Relaxed structures: Ca3Cu2O5

Films of Ca3Cu2O5 with (010) faces were cut to different thicknesses. Each has the bulk's composition, and bare surfaces. Indices refer to the conventional cell of the ordered crystal (Immm). The in-plane lattice was held at the bulk's, and all atoms relaxed.

Ca3Cu2O5 (Immm), relaxed in r2SCAN+D4:
{"group": "Immm", "cell": {"a": 3.2, "b": 3.792, "c": 19.75}, "sites": [["Ca", "2a", 0, 0, 0], ["Ca", "4i", 0, 0, 0.188], ["Cu", "4i", 0, 0, 0.4025], ["O", "2c", 0, 0, 0.5], ["O", "4i", 0, 0, 0.3046], ["O", "4j", 0, 0.5, 0.4037]]}

The (010) surface of Ca3Cu2O5 (Immm), 3.8 Å film, relaxed in r2SCAN:
20
Lattice="19.7886 0 0 0 3.2147 0 0 0 14.894" pbc="T T F"
O 7.995 0 6.203
O 11.793 0 6.203
Ca 9.894 1.607 6.405
Ca 6.168 1.607 6.585
Ca 13.621 1.607 6.585
O 3.764 1.607 6.728
O 16.025 1.607 6.728
O 0 1.607 6.829
Cu 1.877 1.607 6.759
Cu 17.911 1.607 6.759
Cu 8.017 0 8.135
O 9.894 0 8.065
Cu 11.772 0 8.135
O 6.13 0 8.166
O 13.658 0 8.166
Ca 3.726 0 8.309
Ca 16.062 0 8.309
Ca 0 0 8.489
O 1.899 1.607 8.691
O 17.89 1.607 8.691

The (010) surface of Ca3Cu2O5 (Immm), 3.8 Å film, relaxed in PBEsol:
20
Lattice="19.6627 0 0 0 3.1995 0 0 0 14.894" pbc="T T F"
O 7.939 0 6.208
O 11.723 0 6.208
Ca 9.831 1.6 6.426
Ca 6.131 1.6 6.592
Ca 13.532 1.6 6.592
O 3.748 1.6 6.729
O 15.915 1.6 6.729
O 0 1.6 6.826
Cu 1.871 1.6 6.758
Cu 17.792 1.6 6.758
Cu 7.96 0 8.136
O 9.831 0 8.068
Cu 11.702 0 8.136
O 6.084 0 8.165
O 13.579 0 8.165
Ca 3.701 0 8.302
Ca 15.962 0 8.302
Ca 0 0 8.468
O 1.892 1.6 8.686
O 17.771 1.6 8.686

The (010) surface of Ca3Cu2O5 (Immm), 3.8 Å film, relaxed in r2SCAN+D4:
20
Lattice="19.7492 0 0 0 3.2 0 0 0 14.894" pbc="T T F"
O 7.979 0 6.205
O 11.771 0 6.205
Ca 9.875 1.6 6.407
Ca 6.154 1.6 6.582
Ca 13.595 1.6 6.582
O 3.759 1.6 6.725
O 15.991 1.6 6.725
O 0 1.6 6.822
Cu 1.875 1.6 6.754
Cu 17.874 1.6 6.754
Cu 8 0 8.14
O 9.875 0 8.072
Cu 11.75 0 8.14
O 6.116 0 8.169
O 13.633 0 8.169
Ca 3.72 0 8.312
Ca 16.029 0 8.312
Ca 0 0 8.487
O 1.896 1.6 8.689
O 17.853 1.6 8.689

The (010) surface of Ca3Cu2O5 (Immm), 5.7 Å film, relaxed in r2SCAN:
30
Lattice="19.7886 0 0 0 3.2147 0 0 0 16.7881" pbc="T T F"
O 0 1.607 6.342
O 7.966 0 6.488
O 11.823 0 6.488
Cu 1.86 1.607 6.498
Cu 17.929 1.607 6.498
O 3.747 1.607 6.636
Ca 9.894 1.607 6.621
O 16.042 1.607 6.636
Ca 6.051 1.607 6.681
Ca 13.737 1.607 6.681
Ca 0 0 8.394
Ca 3.547 0 8.394
O 5.939 0 8.394
Cu 7.942 0 8.394
O 9.894 0 8.394
Cu 11.847 0 8.394
O 13.849 0 8.394
Ca 16.242 0 8.394
O 1.747 1.607 8.394
O 18.041 1.607 8.394
Ca 6.051 1.607 10.107
Ca 13.737 1.607 10.107
O 3.747 1.607 10.152
Ca 9.894 1.607 10.167
O 16.042 1.607 10.152
O 7.966 0 10.3
O 11.823 0 10.3
Cu 1.86 1.607 10.29
Cu 17.929 1.607 10.29
O 0 1.607 10.446

The (010) surface of Ca3Cu2O5 (Immm), 5.7 Å film, relaxed in PBEsol:
30
Lattice="19.6627 0 0 0 3.1995 0 0 0 16.7881" pbc="T T F"
O 0 1.6 6.3
O 7.909 0 6.494
O 11.753 0 6.494
Cu 1.843 1.6 6.493
Cu 17.82 1.6 6.493
O 3.722 1.6 6.641
Ca 9.831 1.6 6.639
O 15.941 1.6 6.641
Ca 6.007 1.6 6.694
Ca 13.656 1.6 6.694
Ca 0 0 8.394
Ca 3.506 0 8.394
O 5.887 0 8.394
Cu 7.881 0 8.394
O 9.831 0 8.394
Cu 11.782 0 8.394
O 13.776 0 8.394
Ca 16.157 0 8.394
O 1.714 1.6 8.394
O 17.948 1.6 8.394
O 3.722 1.6 10.147
Ca 6.007 1.6 10.094
Ca 9.831 1.6 10.149
Ca 13.656 1.6 10.094
O 15.941 1.6 10.147
O 7.909 0 10.294
O 11.753 0 10.294
Cu 1.843 1.6 10.295
Cu 17.82 1.6 10.295
O 0 1.6 10.488

The (010) surface of Ca3Cu2O5 (Immm), 5.7 Å film, relaxed in r2SCAN+D4:
30
Lattice="19.7492 0 0 0 3.2 0 0 0 16.7881" pbc="T T F"
O 0 1.6 6.345
O 7.951 0 6.487
O 11.799 0 6.487
Cu 1.858 1.6 6.498
Cu 17.891 1.6 6.498
O 3.743 1.6 6.634
Ca 9.875 1.6 6.618
O 16.006 1.6 6.634
Ca 6.042 1.6 6.678
Ca 13.708 1.6 6.678
Ca 0 0 8.394
Ca 3.543 0 8.394
O 5.929 0 8.394
Cu 7.927 0 8.394
O 9.875 0 8.394
Cu 11.823 0 8.394
O 13.821 0 8.394
Ca 16.207 0 8.394
O 1.747 1.6 8.394
O 18.002 1.6 8.394
Ca 6.042 1.6 10.11
Ca 13.708 1.6 10.11
O 3.743 1.6 10.154
Ca 9.875 1.6 10.17
O 16.006 1.6 10.154
O 7.951 0 10.301
O 11.799 0 10.301
Cu 1.858 1.6 10.29
Cu 17.891 1.6 10.29
O 0 1.6 10.443

The (010) surface of Ca3Cu2O5 (Immm), 7.6 Å film, relaxed in r2SCAN:
40
Lattice="19.7886 0 0 0 3.2147 0 0 0 18.6821" pbc="T T F"
O 7.919 0 6.318
O 11.869 0 6.318
Ca 9.894 1.607 6.439
O 0 1.607 6.516
Cu 1.89 1.607 6.585
Ca 6.099 1.607 6.621
Ca 13.689 1.607 6.621
Cu 17.898 1.607 6.585
O 3.78 1.607 6.728
O 16.009 1.607 6.728
O 9.894 0 8.116
Cu 7.995 0 8.235
Cu 11.794 0 8.235
Ca 0 0 8.308
O 6.07 0 8.328
O 13.719 0 8.328
Ca 3.639 0 8.392
Ca 16.15 0 8.392
O 1.813 1.607 8.595
O 17.976 1.607 8.595
O 8.081 0 10.087
O 11.707 0 10.087
Ca 6.255 1.607 10.291
Ca 13.533 1.607 10.291
Cu 1.9 1.607 10.447
O 3.825 1.607 10.354
Ca 9.894 1.607 10.374
O 15.964 1.607 10.354
Cu 17.889 1.607 10.447
O 0 1.607 10.566
O 6.114 0 11.954
O 13.674 0 11.954
Ca 3.795 0 12.062
Cu 8.004 0 12.098
Cu 11.784 0 12.098
Ca 15.994 0 12.062
Ca 0 0 12.243
O 9.894 0 12.166
O 1.975 1.607 12.364
O 17.814 1.607 12.364

The (010) surface of Ca3Cu2O5 (Immm), 7.6 Å film, relaxed in PBEsol:
40
Lattice="19.6627 0 0 0 3.1995 0 0 0 18.6821" pbc="T T F"
O 7.852 0 6.307
O 11.811 0 6.307
Ca 9.831 1.6 6.431
O 0 1.6 6.482
Cu 1.865 1.6 6.595
Ca 6.049 1.6 6.632
Ca 13.614 1.6 6.632
Cu 17.798 1.6 6.595
O 3.74 1.6 6.738
O 15.923 1.6 6.738
O 9.831 0 8.079
Cu 7.939 0 8.215
Cu 11.724 0 8.215
Ca 0 0 8.346
O 6.014 0 8.325
O 13.649 0 8.325
Ca 3.601 0 8.408
Ca 16.062 0 8.408
O 1.783 1.6 8.615
O 17.88 1.6 8.615
O 8.049 0 10.067
O 11.614 0 10.067
Ca 6.231 1.6 10.274
Ca 9.831 1.6 10.336
Ca 13.432 1.6 10.274
O 3.818 1.6 10.357
O 15.845 1.6 10.357
Cu 1.893 1.6 10.467
Cu 17.77 1.6 10.467
O 0 1.6 10.603
O 6.091 0 11.944
O 13.571 0 11.944
Ca 3.783 0 12.05
Cu 7.967 0 12.087
Cu 11.696 0 12.087
Ca 15.88 0 12.05
O 9.831 0 12.2
Ca 0 0 12.251
O 1.979 1.6 12.375
O 17.684 1.6 12.375

The (010) surface of Ca3Cu2O5 (Immm), 7.6 Å film, relaxed in r2SCAN+D4:
40
Lattice="19.7492 0 0 0 3.2 0 0 0 18.6821" pbc="T T F"
O 7.906 0 6.322
O 11.843 0 6.322
Ca 9.875 1.6 6.444
O 0 1.6 6.519
Cu 1.888 1.6 6.584
Ca 6.087 1.6 6.62
Ca 13.662 1.6 6.62
Cu 17.861 1.6 6.584
O 3.775 1.6 6.727
O 15.974 1.6 6.727
O 9.875 0 8.127
Cu 7.977 0 8.239
Cu 11.772 0 8.239
Ca 0 0 8.314
O 6.055 0 8.33
O 13.695 0 8.33
Ca 3.634 0 8.394
Ca 16.116 0 8.394
O 1.813 1.6 8.593
O 17.936 1.6 8.593
O 8.062 0 10.089
O 11.687 0 10.089
Ca 6.241 1.6 10.289
Ca 13.508 1.6 10.289
Cu 1.897 1.6 10.443
O 3.82 1.6 10.352
Ca 9.875 1.6 10.369
O 15.929 1.6 10.352
Cu 17.852 1.6 10.443
O 0 1.6 10.555
O 6.099 0 11.956
O 13.65 0 11.956
Ca 3.788 0 12.062
Cu 7.987 0 12.099
Cu 11.763 0 12.099
Ca 15.961 0 12.062
Ca 0 0 12.238
O 9.875 0 12.163
O 1.968 1.6 12.36
O 17.781 1.6 12.36
